Relaxed structures from a DFT study of an adatom of Au on free-standing monolayer 2H-MoSe2

They can include metastable forms and reference structures, such as a clean host or a free molecule. Learned potentials proposed many of the starting structures, and made any amorphous part.

A slab (AuMo36Se72, charge -1), relaxed in r2SCAN+rVV10:
109
Lattice="19.822 0 0 -9.911 17.1663 0 0 0 19" pbc="T T F"
Se 6.606 1.905 6.75
Se 13.217 1.905 6.75
Se 0 1.894 6.76
Se 3.3 1.905 6.755
Se 9.911 1.904 6.751
Se 16.523 1.905 6.757
Se -1.649 4.76 6.757
Se 1.65 4.76 6.756
Se 4.953 4.768 6.75
Se 8.258 4.767 6.75
Se 11.564 4.767 6.75
Se 14.87 4.768 6.751
Se -3.301 7.628 6.754
Se 0 7.626 6.755
Se 3.302 7.628 6.754
Se 6.606 7.63 6.751
Se 9.911 7.63 6.751
Se 13.217 7.63 6.752
Se -4.955 10.492 6.754
Se -1.651 10.49 6.754
Se 1.652 10.49 6.754
Se 4.956 10.492 6.754
Se 8.259 10.492 6.751
Se 11.564 10.492 6.751
Se -6.613 13.356 6.756
Se -3.305 13.352 6.754
Se 0 13.35 6.754
Se 3.306 13.352 6.754
Se 6.614 13.356 6.756
Se 9.911 13.356 6.758
Se -8.269 16.217 6.759
Se -4.962 16.214 6.755
Se -1.653 16.21 6.752
Se 1.654 16.211 6.753
Se 4.963 16.214 6.755
Se 8.27 16.217 6.758
Mo 3.297 -0.001 8.41
Mo 6.607 -0.001 8.408
Mo 13.216 -0.001 8.409
Mo -1.647 2.854 8.413
Mo 1.649 2.854 8.411
Mo 4.959 2.862 8.405
Mo 8.259 2.859 8.406
Mo 11.564 2.859 8.406
Mo 14.864 2.862 8.405
Mo -3.302 5.721 8.41
Mo 0 5.72 8.412
Mo 3.303 5.721 8.409
Mo 6.606 5.722 8.407
Mo 9.911 5.721 8.406
Mo 13.217 5.722 8.407
Mo -4.953 8.583 8.409
Mo -1.651 8.583 8.411
Mo 1.651 8.583 8.411
Mo 4.954 8.583 8.409
Mo 8.259 8.584 8.407
Mo 11.564 8.584 8.407
Mo -6.607 11.444 8.41
Mo -3.302 11.444 8.41
Mo 0 11.443 8.41
Mo 3.303 11.444 8.41
Mo 6.608 11.444 8.41
Mo 9.912 11.44 8.405
Mo -8.261 14.312 8.413
Mo -4.956 14.305 8.411
Mo -1.652 14.304 8.41
Mo 1.652 14.304 8.41
Mo 4.957 14.305 8.411
Mo 8.262 14.312 8.412
Mo 0 17.164 8.408
Mo 6.615 17.164 8.41
Mo 9.91 17.164 8.434
Se 0.001 1.899 10.111
Se 3.307 1.908 10.073
Se 6.606 1.907 10.064
Se 9.911 1.906 10.063
Se 13.217 1.907 10.064
Se 16.516 1.907 10.074
Se -1.649 4.764 10.07
Se 1.65 4.764 10.069
Se 4.956 4.766 10.064
Se 8.259 4.767 10.062
Se 11.564 4.767 10.062
Se 14.867 4.766 10.065
Se -3.302 7.627 10.066
Se 0 7.628 10.068
Se 3.303 7.627 10.066
Se 6.608 7.629 10.064
Se 9.911 7.629 10.062
Se 13.215 7.629 10.064
Se -4.956 10.491 10.066
Se -1.651 10.49 10.067
Se 1.652 10.49 10.067
Se 4.957 10.491 10.066
Se 8.261 10.491 10.065
Se 11.562 10.491 10.065
Se 9.911 13.348 10.074
Se -6.608 13.354 10.07
Se -3.304 13.352 10.067
Se 0 13.351 10.067
Se 3.305 13.352 10.067
Se 6.609 13.355 10.07
Se -8.265 16.216 10.112
Se -4.959 16.212 10.069
Se -1.653 16.212 10.065
Se 1.654 16.212 10.065
Se 4.96 16.211 10.069
Se 8.266 16.216 10.115
Au 9.884 17.117 12.25

A slab (AuMo36Se72, charge -1, net moment 2 μB), relaxed in r2SCAN+rVV10:
109
Lattice="19.822 0 0 -9.911 17.1663 0 0 0 19" pbc="T T F"
Se -0.004 1.913 6.704
Se 3.299 1.912 6.705
Se 6.601 1.912 6.703
Se 9.904 1.911 6.703
Se 13.208 1.913 6.705
Se 16.51 1.917 6.704
Se -1.656 4.772 6.708
Se 1.646 4.774 6.706
Se 4.949 4.773 6.703
Se 8.254 4.773 6.703
Se 11.557 4.774 6.703
Se 14.86 4.775 6.704
Se -3.309 7.635 6.706
Se -0.006 7.633 6.706
Se 3.298 7.634 6.705
Se 6.601 7.634 6.704
Se 9.905 7.633 6.703
Se 13.211 7.635 6.704
Se -4.961 10.495 6.706
Se -1.657 10.495 6.706
Se 1.646 10.495 6.706
Se 4.95 10.494 6.706
Se 8.254 10.494 6.705
Se 11.56 10.494 6.704
Se -6.614 13.357 6.709
Se -3.31 13.355 6.706
Se -0.006 13.354 6.706
Se 3.3 13.356 6.708
Se 6.601 13.353 6.705
Se 9.91 13.352 6.704
Se -8.26 16.215 6.703
Se -4.958 16.214 6.703
Se -1.657 16.216 6.704
Se 1.644 16.216 6.705
Se 4.944 16.217 6.704
Se 8.253 16.217 6.717
Mo 0.011 0.01 8.361
Mo 3.303 0.003 8.357
Mo 6.603 0.005 8.358
Mo 9.904 0.004 8.359
Mo 13.204 0.005 8.36
Mo 16.494 0.015 8.357
Mo 1.646 2.866 8.361
Mo 4.951 2.866 8.358
Mo 8.253 2.865 8.358
Mo 11.556 2.866 8.358
Mo 14.858 2.87 8.36
Mo 18.166 2.863 8.362
Mo -0.005 5.727 8.361
Mo 3.299 5.726 8.36
Mo 6.601 5.727 8.358
Mo 9.905 5.727 8.358
Mo 13.208 5.728 8.359
Mo 16.512 5.727 8.361
Mo -1.657 8.587 8.361
Mo 1.646 8.587 8.361
Mo 4.95 8.586 8.36
Mo 8.253 8.586 8.358
Mo 11.558 8.586 8.358
Mo 14.861 8.588 8.36
Mo -3.309 11.448 8.361
Mo -0.005 11.448 8.361
Mo 3.298 11.448 8.361
Mo 6.602 11.448 8.361
Mo 9.909 11.445 8.357
Mo 13.209 11.448 8.362
Mo -4.96 14.309 8.361
Mo -1.658 14.309 8.36
Mo 1.645 14.309 8.361
Mo 4.953 14.309 8.363
Mo 8.257 14.292 8.361
Mo 11.556 14.311 8.366
Se -0.002 1.913 10.021
Se 3.301 1.912 10.013
Se 6.602 1.912 10.013
Se 9.904 1.912 10.013
Se 13.206 1.914 10.014
Se 16.507 1.92 10.017
Se -1.657 4.773 10.015
Se 1.647 4.774 10.016
Se 4.951 4.772 10.014
Se 8.254 4.773 10.013
Se 11.556 4.774 10.013
Se 14.858 4.776 10.015
Se -3.31 7.635 10.016
Se -0.005 7.633 10.016
Se 3.299 7.633 10.015
Se 6.602 7.633 10.014
Se 9.905 7.633 10.013
Se 13.209 7.634 10.014
Se -4.961 10.494 10.016
Se -1.656 10.495 10.016
Se 1.646 10.495 10.016
Se 4.95 10.493 10.016
Se 8.256 10.492 10.014
Se 11.558 10.492 10.015
Se 9.907 13.348 10.021
Se -6.611 13.355 10.018
Se -3.309 13.356 10.016
Se -0.006 13.355 10.015
Se 3.299 13.356 10.015
Se 6.602 13.352 10.021
Se -8.258 16.22 10.021
Se -4.958 16.217 10.015
Se -1.657 16.217 10.014
Se 1.642 16.218 10.015
Se 4.94 16.217 10.017
Se 8.265 16.211 9.983
Au 9.066 15.774 12.297

A slab (AuMo36Se72, charge -1), relaxed in HSE06:
109
Lattice="19.6876 0 0 -9.8438 17.05 0 0 0 19" pbc="T T F"
Se 0 1.875 6.746
Se 3.275 1.894 6.718
Se 6.559 1.892 6.713
Se 9.844 1.891 6.71
Se 13.129 1.892 6.713
Se 16.413 1.894 6.719
Se -1.636 4.729 6.729
Se 1.636 4.729 6.728
Se 4.917 4.737 6.715
Se 8.201 4.737 6.709
Se 11.487 4.737 6.709
Se 14.771 4.737 6.716
Se -3.278 7.579 6.723
Se 0 7.576 6.727
Se 3.278 7.579 6.722
Se 6.558 7.581 6.713
Se 9.844 7.582 6.71
Se 13.13 7.581 6.714
Se -4.925 10.426 6.726
Se -1.641 10.42 6.726
Se 1.641 10.42 6.726
Se 4.925 10.427 6.726
Se 8.2 10.425 6.714
Se 11.488 10.425 6.715
Se -6.579 13.272 6.744
Se -3.289 13.261 6.727
Se 0 13.258 6.723
Se 3.289 13.261 6.727
Se 6.58 13.272 6.744
Se 9.844 13.282 6.743
Se -8.22 16.094 6.744
Se -4.925 16.098 6.718
Se -1.642 16.098 6.716
Se 1.642 16.098 6.716
Se 4.926 16.098 6.718
Se 8.22 16.094 6.744
Mo 3.282 0 8.357
Mo 6.563 -0.001 8.364
Mo 9.844 -0.002 8.363
Mo 13.124 -0.001 8.364
Mo 16.406 0 8.358
Mo 1.644 2.837 8.381
Mo 4.921 2.843 8.363
Mo 8.203 2.842 8.358
Mo 11.484 2.842 8.358
Mo 14.766 2.843 8.364
Mo 18.044 2.837 8.381
Mo -3.28 5.683 8.371
Mo 0 5.683 8.378
Mo 3.281 5.683 8.37
Mo 6.562 5.684 8.361
Mo 9.844 5.683 8.356
Mo 13.126 5.684 8.362
Mo -4.921 8.526 8.369
Mo -1.64 8.525 8.375
Mo 1.64 8.525 8.375
Mo 4.922 8.526 8.369
Mo 8.202 8.525 8.36
Mo 11.486 8.525 8.361
Mo -3.281 11.367 8.376
Mo 0 11.366 8.375
Mo 3.281 11.367 8.376
Mo 6.568 11.366 8.378
Mo 9.844 11.366 8.353
Mo 13.121 11.366 8.378
Mo -4.924 14.213 8.379
Mo -1.641 14.207 8.371
Mo 1.641 14.207 8.371
Mo 4.924 14.213 8.38
Mo 8.215 14.215 8.416
Mo 11.473 14.215 8.416
Mo 9.844 17.037 8.417
Se 0 1.902 10.046
Se 3.288 1.888 10.022
Se 6.564 1.895 10.009
Se 9.844 1.896 10.009
Se 13.123 1.895 10.01
Se 16.4 1.888 10.023
Se -1.643 4.735 10.025
Se 1.644 4.735 10.025
Se 4.925 4.735 10.015
Se 8.205 4.736 10.007
Se 11.483 4.736 10.008
Se 14.763 4.735 10.016
Se -3.283 7.577 10.021
Se 0 7.578 10.026
Se 3.284 7.577 10.02
Se 6.566 7.577 10.013
Se 9.844 7.577 10.006
Se 13.122 7.577 10.014
Se -4.925 10.418 10.023
Se -1.64 10.419 10.026
Se 1.641 10.419 10.026
Se 4.925 10.418 10.023
Se 8.213 10.417 10.019
Se 11.476 10.417 10.019
Se -6.555 13.256 10.043
Se -3.281 13.264 10.024
Se 0 13.263 10.021
Se 3.282 13.264 10.024
Se 6.556 13.256 10.043
Se -4.924 16.111 10.022
Se -1.641 16.105 10.016
Se 1.641 16.105 10.016
Se 4.924 16.111 10.022
Se 9.844 13.264 10.079
Se -8.206 16.101 10.08
Se 8.207 16.1 10.081
Au 9.843 15.148 12.291

A slab (AuMo36Se72, charge -1), relaxed in HSE06:
109
Lattice="19.6876 0 0 -9.8438 17.05 0 0 0 19" pbc="T T F"
Se 0 1.88 6.703
Se 3.277 1.892 6.698
Se 6.561 1.892 6.691
Se 9.844 1.892 6.691
Se 13.127 1.892 6.691
Se 16.411 1.892 6.698
Se -1.638 4.727 6.699
Se 1.638 4.727 6.699
Se 4.919 4.736 6.691
Se 8.202 4.735 6.691
Se 11.486 4.735 6.691
Se 14.769 4.736 6.692
Se -3.279 7.576 6.695
Se 0 7.574 6.696
Se 3.279 7.576 6.695
Se 6.56 7.579 6.692
Se 9.844 7.579 6.691
Se 13.128 7.579 6.692
Se -4.922 10.422 6.695
Se -1.64 10.419 6.695
Se 1.641 10.419 6.695
Se 4.922 10.422 6.695
Se 8.202 10.422 6.692
Se 11.486 10.422 6.692
Se -6.569 13.268 6.699
Se -3.284 13.262 6.695
Se 0 13.261 6.695
Se 3.284 13.262 6.695
Se 6.57 13.267 6.699
Se 9.844 13.267 6.699
Se -8.215 16.109 6.702
Se -4.931 16.105 6.698
Se -1.643 16.101 6.694
Se 1.643 16.101 6.694
Se 4.931 16.105 6.698
Se 8.215 16.109 6.701
Mo 3.273 0.001 8.346
Mo 6.561 0 8.343
Mo 9.844 -0.002 8.342
Mo 13.126 0 8.343
Mo 16.415 0 8.347
Mo -1.638 2.834 8.348
Mo 1.638 2.834 8.347
Mo 4.925 2.843 8.339
Mo 8.203 2.84 8.34
Mo 11.485 2.84 8.34
Mo 14.763 2.843 8.339
Mo -3.281 5.682 8.344
Mo 0 5.682 8.347
Mo 3.281 5.682 8.343
Mo 6.561 5.684 8.34
Mo 9.844 5.683 8.339
Mo 13.126 5.684 8.34
Mo -4.92 8.525 8.343
Mo -1.64 8.525 8.344
Mo 1.64 8.525 8.344
Mo 4.921 8.526 8.343
Mo 8.202 8.526 8.34
Mo 11.486 8.526 8.34
Mo -6.563 11.368 8.344
Mo -3.281 11.367 8.344
Mo 0 11.366 8.344
Mo 3.281 11.367 8.344
Mo 6.564 11.367 8.344
Mo 9.844 11.363 8.34
Mo -8.207 14.215 8.348
Mo -4.923 14.209 8.346
Mo -1.641 14.207 8.344
Mo 1.641 14.207 8.344
Mo 4.923 14.209 8.346
Mo 8.208 14.215 8.348
Mo 0 -0.002 8.372
Se 0 1.882 10.04
Se 3.286 1.897 10.002
Se 6.561 1.895 9.991
Se 9.844 1.894 9.99
Se 13.126 1.895 9.991
Se 16.402 1.896 10.002
Se -1.638 4.732 9.997
Se 1.639 4.731 9.996
Se 4.922 4.734 9.991
Se 8.203 4.736 9.988
Se 11.485 4.736 9.988
Se 14.765 4.734 9.991
Se -3.28 7.576 9.993
Se 0 7.576 9.995
Se 3.281 7.576 9.993
Se 6.563 7.578 9.99
Se 9.844 7.578 9.988
Se 13.125 7.578 9.99
Se -4.923 10.421 9.993
Se -1.641 10.419 9.994
Se 1.641 10.419 9.994
Se 4.923 10.421 9.993
Se 8.205 10.42 9.991
Se 11.483 10.42 9.992
Se -6.564 13.265 9.997
Se -3.282 13.262 9.994
Se 0 13.261 9.993
Se 3.283 13.262 9.994
Se 6.565 13.265 9.997
Se 9.844 13.256 10.003
Se -8.213 16.108 10.041
Se -4.927 16.103 9.996
Se -1.642 16.103 9.992
Se 1.642 16.103 9.992
Se 4.927 16.103 9.996
Se 8.213 16.108 10.042
Au 9.834 17.017 12.309

A slab (AuMo36Se72, charge -2, net moment 1 μB), relaxed in r2SCAN+rVV10:
109
Lattice="19.822 0 0 -9.911 17.1663 0 0 0 19" pbc="T T F"
Se 3.297 1.906 6.737
Se 6.605 1.905 6.733
Se 9.911 1.905 6.731
Se 13.219 1.904 6.734
Se 16.526 1.906 6.737
Se -1.647 4.76 6.748
Se 1.649 4.761 6.747
Se 4.951 4.769 6.736
Se 8.257 4.769 6.731
Se 11.566 4.77 6.731
Se 14.871 4.77 6.736
Se -3.301 7.631 6.743
Se 0 7.628 6.747
Se 3.302 7.63 6.744
Se 6.605 7.633 6.736
Se 9.911 7.634 6.734
Se 13.219 7.632 6.736
Se -4.96 10.498 6.748
Se -1.653 10.49 6.747
Se 1.654 10.491 6.747
Se 4.96 10.498 6.747
Se 8.257 10.495 6.736
Se 11.566 10.497 6.737
Se 0 13.349 6.744
Se -3.312 13.352 6.747
Se 3.313 13.351 6.748
Se -4.959 16.207 6.737
Se -1.653 16.207 6.736
Se 1.654 16.208 6.736
Se 4.959 16.207 6.736
Se 0 1.887 6.764
Se -6.625 13.361 6.764
Se 6.626 13.362 6.765
Se 9.912 13.369 6.763
Se -8.273 16.204 6.76
Se 8.275 16.203 6.764
Mo 3.303 -0.001 8.381
Mo 6.607 -0.002 8.388
Mo 16.517 -0.001 8.382
Mo 1.654 2.855 8.405
Mo 4.955 2.861 8.388
Mo 8.259 2.861 8.384
Mo 11.563 2.861 8.384
Mo 14.87 2.862 8.388
Mo 18.168 2.853 8.405
Mo -3.303 5.72 8.396
Mo 0.001 5.721 8.402
Mo 3.303 5.72 8.396
Mo 6.606 5.722 8.388
Mo 9.911 5.722 8.384
Mo 13.216 5.723 8.388
Mo -4.956 8.584 8.395
Mo -1.651 8.583 8.4
Mo 1.651 8.583 8.4
Mo 4.956 8.585 8.396
Mo 8.258 8.585 8.388
Mo 11.566 8.585 8.388
Mo -3.304 11.445 8.402
Mo 0 11.443 8.4
Mo 3.306 11.445 8.402
Mo 6.615 11.444 8.405
Mo 9.91 11.442 8.382
Mo 13.208 11.445 8.405
Mo -4.959 14.309 8.405
Mo -1.653 14.305 8.396
Mo 1.654 14.304 8.396
Mo 4.96 14.311 8.405
Mo 8.273 14.312 8.439
Mo 11.551 14.315 8.439
Mo 0 17.164 8.388
Mo 3.305 17.163 8.389
Mo 9.914 17.151 8.439
Se 6.609 1.908 10.04
Se 9.911 1.909 10.039
Se 13.215 1.907 10.039
Se 4.957 4.766 10.045
Se 8.261 4.767 10.039
Se 11.562 4.768 10.039
Se 14.864 4.766 10.046
Se 6.611 7.629 10.045
Se 9.911 7.629 10.039
Se 13.212 7.628 10.046
Se -1.653 16.215 10.046
Se 1.653 16.215 10.045
Se 0 1.911 10.075
Se 3.31 1.9 10.051
Se 16.513 1.901 10.052
Se -1.654 4.765 10.053
Se 1.655 4.766 10.054
Se -3.305 7.628 10.05
Se 0 7.629 10.055
Se 3.306 7.627 10.05
Se -4.959 10.49 10.053
Se -1.652 10.49 10.055
Se 1.653 10.491 10.055
Se 4.959 10.49 10.054
Se 8.268 10.487 10.052
Se 11.555 10.488 10.052
Se -6.604 13.349 10.075
Se 6.605 13.349 10.074
Se -3.304 13.355 10.055
Se 0 13.354 10.05
Se 3.305 13.354 10.054
Se 9.912 13.35 10.105
Se -8.259 16.212 10.11
Se -4.958 16.221 10.051
Se 4.957 16.221 10.053
Se 8.258 16.213 10.104
Au 9.931 15.264 12.269

A slab (AuMo36Se72, charge +1), relaxed in HSE06:
109
Lattice="19.6876 0 0 -9.8438 17.05 0 0 0 19" pbc="T T F"
Se 0 1.9 6.878
Se 3.289 1.895 6.882
Se 6.565 1.896 6.878
Se 9.844 1.896 6.876
Se 13.123 1.896 6.878
Se 16.399 1.895 6.882
Se -1.643 4.735 6.876
Se 1.643 4.735 6.877
Se 4.925 4.736 6.876
Se 8.205 4.735 6.876
Se 11.483 4.735 6.876
Se 14.763 4.736 6.876
Se -3.283 7.577 6.874
Se 0 7.577 6.872
Se 3.283 7.577 6.874
Se 6.564 7.575 6.876
Se 9.844 7.575 6.879
Se 13.124 7.575 6.876
Se -4.924 10.418 6.876
Se -1.641 10.42 6.872
Se 1.642 10.42 6.872
Se 4.925 10.418 6.877
Se 8.207 10.412 6.883
Se 11.481 10.412 6.882
Se 9.844 13.246 6.89
Se -6.558 13.258 6.877
Se -3.281 13.264 6.876
Se 0 13.263 6.873
Se 3.281 13.263 6.876
Se 6.558 13.258 6.878
Se -8.191 16.11 6.889
Se -4.918 16.109 6.882
Se -1.639 16.105 6.875
Se 1.639 16.105 6.876
Se 4.918 16.109 6.882
Se 8.191 16.11 6.889
Mo 0 0.008 8.528
Mo 3.3 0.011 8.542
Mo 6.569 0.002 8.531
Mo 9.844 0.002 8.527
Mo 13.119 0.002 8.531
Mo 16.388 0.011 8.542
Mo -1.641 2.841 8.531
Mo 1.641 2.841 8.531
Mo 4.927 2.846 8.531
Mo 8.205 2.842 8.528
Mo 11.483 2.842 8.529
Mo 14.761 2.846 8.531
Mo 0 5.683 8.525
Mo 3.284 5.683 8.527
Mo 6.564 5.682 8.528
Mo 9.844 5.681 8.529
Mo 13.124 5.682 8.527
Mo 16.404 5.683 8.526
Mo -1.641 8.525 8.522
Mo 1.641 8.525 8.523
Mo 4.923 8.523 8.527
Mo 8.201 8.518 8.532
Mo 11.486 8.518 8.532
Mo 14.764 8.523 8.526
Mo 9.844 11.344 8.543
Mo -6.563 11.366 8.531
Mo -3.281 11.367 8.524
Mo 0 11.367 8.522
Mo 3.281 11.367 8.525
Mo 6.563 11.366 8.532
Mo -8.195 14.205 8.528
Mo -4.922 14.209 8.53
Mo -1.64 14.21 8.525
Mo 1.64 14.21 8.526
Mo 4.922 14.209 8.531
Mo 8.195 14.205 8.528
Se 0 1.905 10.181
Se 3.29 1.911 10.184
Se 6.569 1.898 10.181
Se 9.844 1.895 10.179
Se 13.119 1.898 10.182
Se 16.398 1.911 10.184
Se -1.642 4.742 10.177
Se 1.642 4.742 10.178
Se 4.924 4.741 10.18
Se 8.204 4.735 10.18
Se 11.484 4.735 10.18
Se 14.764 4.741 10.18
Se -3.28 7.579 10.175
Se 0 7.579 10.174
Se 3.28 7.579 10.176
Se 6.559 7.573 10.181
Se 9.844 7.57 10.182
Se 13.129 7.573 10.18
Se -4.917 10.416 10.177
Se -1.639 10.419 10.173
Se 1.639 10.419 10.174
Se 4.917 10.416 10.178
Se 8.193 10.403 10.185
Se 11.496 10.403 10.184
Se -6.553 13.256 10.18
Se -3.276 13.259 10.177
Se 0 13.26 10.175
Se 3.276 13.259 10.178
Se 6.553 13.256 10.181
Se 9.844 13.27 10.166
Se -8.21 16.099 10.168
Se -4.903 16.101 10.183
Se -1.635 16.102 10.179
Se 1.635 16.102 10.18
Se 4.903 16.102 10.184
Se 8.21 16.099 10.168
Au 9.845 15.13 12.128

A slab (AuMo36Se72, net moment 1 μB), relaxed in HSE06:
109
Lattice="19.6876 0 0 -9.8438 17.05 0 0 0 19" pbc="T T F"
Se 6.56 1.893 6.747
Se 9.844 1.893 6.742
Se 13.128 1.893 6.746
Se 4.921 4.735 6.746
Se 8.203 4.736 6.742
Se 11.485 4.736 6.742
Se 14.767 4.736 6.746
Se -3.282 7.578 6.746
Se 0 7.576 6.746
Se 3.282 7.577 6.745
Se 6.563 7.579 6.746
Se 9.844 7.58 6.747
Se 13.125 7.58 6.747
Se -1.643 10.421 6.747
Se 1.642 10.421 6.746
Se 0 13.262 6.746
Se -1.642 16.102 6.747
Se 1.642 16.102 6.746
Se 0.001 1.886 6.766
Se 3.279 1.893 6.755
Se 16.409 1.893 6.754
Se -1.639 4.731 6.752
Se 1.64 4.731 6.752
Se -4.926 10.423 6.753
Se 4.926 10.423 6.752
Se 8.203 10.422 6.755
Se 11.484 10.422 6.756
Se -6.569 13.265 6.767
Se -3.287 13.263 6.753
Se 3.287 13.263 6.752
Se 6.57 13.265 6.766
Se 9.844 13.265 6.775
Se -8.206 16.101 6.775
Se -4.924 16.101 6.756
Se 4.925 16.101 6.754
Se 8.207 16.1 6.774
Mo 0 -0.001 8.428
Mo 3.288 0.004 8.407
Mo 6.565 0 8.399
Mo 9.844 0 8.394
Mo 13.123 0 8.398
Mo 16.4 0.004 8.405
Mo -1.641 2.84 8.409
Mo 1.642 2.84 8.409
Mo 4.924 2.843 8.399
Mo 8.204 2.842 8.393
Mo 11.484 2.842 8.392
Mo 14.765 2.843 8.399
Mo -3.282 5.683 8.397
Mo 0 5.683 8.399
Mo 3.282 5.683 8.397
Mo 6.563 5.683 8.394
Mo 9.844 5.682 8.393
Mo 13.125 5.683 8.394
Mo -4.922 8.524 8.398
Mo -1.641 8.525 8.395
Mo 1.641 8.525 8.395
Mo 4.923 8.524 8.397
Mo 8.202 8.523 8.399
Mo 11.485 8.523 8.4
Mo -6.564 11.367 8.411
Mo -3.281 11.367 8.401
Mo 0 11.367 8.395
Mo 3.281 11.367 8.399
Mo 6.564 11.367 8.409
Mo 9.844 11.358 8.407
Mo -8.204 14.209 8.429
Mo -4.923 14.209 8.411
Mo -1.64 14.209 8.398
Mo 1.641 14.209 8.397
Mo 4.923 14.209 8.409
Mo 8.204 14.209 8.428
Se 6.567 1.897 10.047
Se 9.844 1.896 10.043
Se 13.122 1.896 10.046
Se 4.925 4.739 10.047
Se 8.205 4.735 10.043
Se 11.483 4.735 10.043
Se 14.763 4.738 10.047
Se -3.281 7.578 10.046
Se 0 7.579 10.046
Se 3.281 7.578 10.045
Se 6.562 7.574 10.047
Se 9.844 7.573 10.047
Se 13.126 7.574 10.048
Se -1.639 10.418 10.046
Se 1.639 10.418 10.046
Se 0.001 13.261 10.046
Se -1.637 16.104 10.047
Se 1.638 16.104 10.047
Se 0 1.904 10.067
Se 3.288 1.9 10.057
Se 16.4 1.9 10.056
Se -1.642 4.74 10.051
Se 1.643 4.741 10.051
Se -4.919 10.416 10.052
Se 4.919 10.416 10.051
Se 8.201 10.41 10.057
Se 11.485 10.411 10.058
Se -6.555 13.257 10.069
Se -3.276 13.26 10.052
Se 3.277 13.26 10.051
Se 6.554 13.256 10.067
Se 9.843 13.262 10.078
Se -8.204 16.103 10.078
Se -4.914 16.106 10.057
Se 4.914 16.106 10.056
Se 8.203 16.103 10.077
Au 9.863 15.125 12.258

A slab (AuMo36Se72, charge +1), relaxed in rev-vdW-DF2:
109
Lattice="19.8217 0 0 -9.9108 17.1661 0 0 0 19" pbc="T T F"
Se 9.911 1.908 6.849
Se 8.26 4.768 6.848
Se 11.562 4.767 6.848
Se 14.864 4.769 6.849
Se 13.214 7.627 6.85
Se 0 1.909 6.857
Se 3.311 1.91 6.857
Se 6.609 1.908 6.852
Se 13.212 1.908 6.851
Se 16.512 1.909 6.856
Se -1.653 4.766 6.854
Se 1.653 4.766 6.855
Se 4.958 4.769 6.851
Se -3.304 7.629 6.851
Se 0 7.629 6.851
Se 3.305 7.629 6.853
Se 6.607 7.627 6.851
Se 9.911 7.627 6.851
Se -4.958 10.491 6.855
Se -1.652 10.491 6.852
Se 1.653 10.491 6.852
Se 4.958 10.491 6.857
Se 8.26 10.483 6.857
Se 11.561 10.483 6.856
Se 9.911 13.339 6.868
Se -6.605 13.35 6.857
Se -3.305 13.354 6.856
Se 0 13.353 6.854
Se 3.305 13.354 6.857
Se 6.605 13.35 6.858
Se -8.248 16.219 6.868
Se -4.95 16.217 6.857
Se -1.65 16.213 6.852
Se 1.65 16.213 6.852
Se 4.95 16.216 6.857
Se 8.248 16.218 6.867
Mo 0 0.006 8.533
Mo 3.327 0.014 8.538
Mo 6.614 0.002 8.529
Mo 9.911 0.002 8.525
Mo 13.208 0.002 8.528
Mo 16.495 0.013 8.537
Mo -1.652 2.858 8.532
Mo 1.652 2.858 8.533
Mo 4.961 2.866 8.528
Mo 8.261 2.862 8.523
Mo 11.561 2.862 8.523
Mo 14.861 2.866 8.527
Mo 0 5.721 8.525
Mo 3.307 5.721 8.526
Mo 6.609 5.721 8.524
Mo 9.911 5.72 8.523
Mo 13.213 5.721 8.523
Mo 16.515 5.721 8.525
Mo -1.652 8.583 8.524
Mo 1.652 8.583 8.525
Mo 4.958 8.581 8.527
Mo 8.257 8.576 8.528
Mo 11.565 8.576 8.527
Mo 14.864 8.581 8.525
Mo -6.61 11.446 8.533
Mo -3.304 11.444 8.526
Mo 0 11.445 8.526
Mo 3.304 11.444 8.527
Mo 6.61 11.445 8.534
Mo 9.911 11.416 8.538
Mo -8.253 14.302 8.533
Mo -4.958 14.306 8.534
Mo -1.651 14.308 8.528
Mo 1.651 14.308 8.528
Mo 4.958 14.306 8.534
Mo 8.253 14.303 8.534
Se 0 1.917 10.208
Se 3.314 1.924 10.205
Se 6.615 1.912 10.201
Se 9.911 1.909 10.198
Se 13.208 1.912 10.2
Se 16.508 1.924 10.204
Se -1.654 4.773 10.2
Se 1.653 4.773 10.2
Se 4.96 4.773 10.201
Se 8.261 4.768 10.197
Se 11.562 4.768 10.196
Se 14.862 4.773 10.199
Se -3.303 7.629 10.198
Se 0 7.63 10.198
Se 3.303 7.629 10.199
Se 6.605 7.623 10.201
Se 9.911 7.62 10.2
Se 13.217 7.623 10.199
Se -4.952 10.486 10.2
Se -1.651 10.489 10.198
Se 1.651 10.489 10.199
Se 4.953 10.486 10.202
Se 8.25 10.472 10.205
Se 11.572 10.472 10.205
Se -6.599 13.346 10.208
Se 6.599 13.347 10.209
Se -3.299 13.35 10.202
Se 0 13.351 10.2
Se 3.299 13.351 10.202
Se 9.911 13.355 10.187
Se -8.262 16.211 10.189
Se -4.936 16.213 10.206
Se -1.645 16.214 10.202
Se 1.646 16.214 10.202
Se 4.937 16.214 10.205
Se 8.261 16.212 10.189
Au 9.922 15.236 12.152
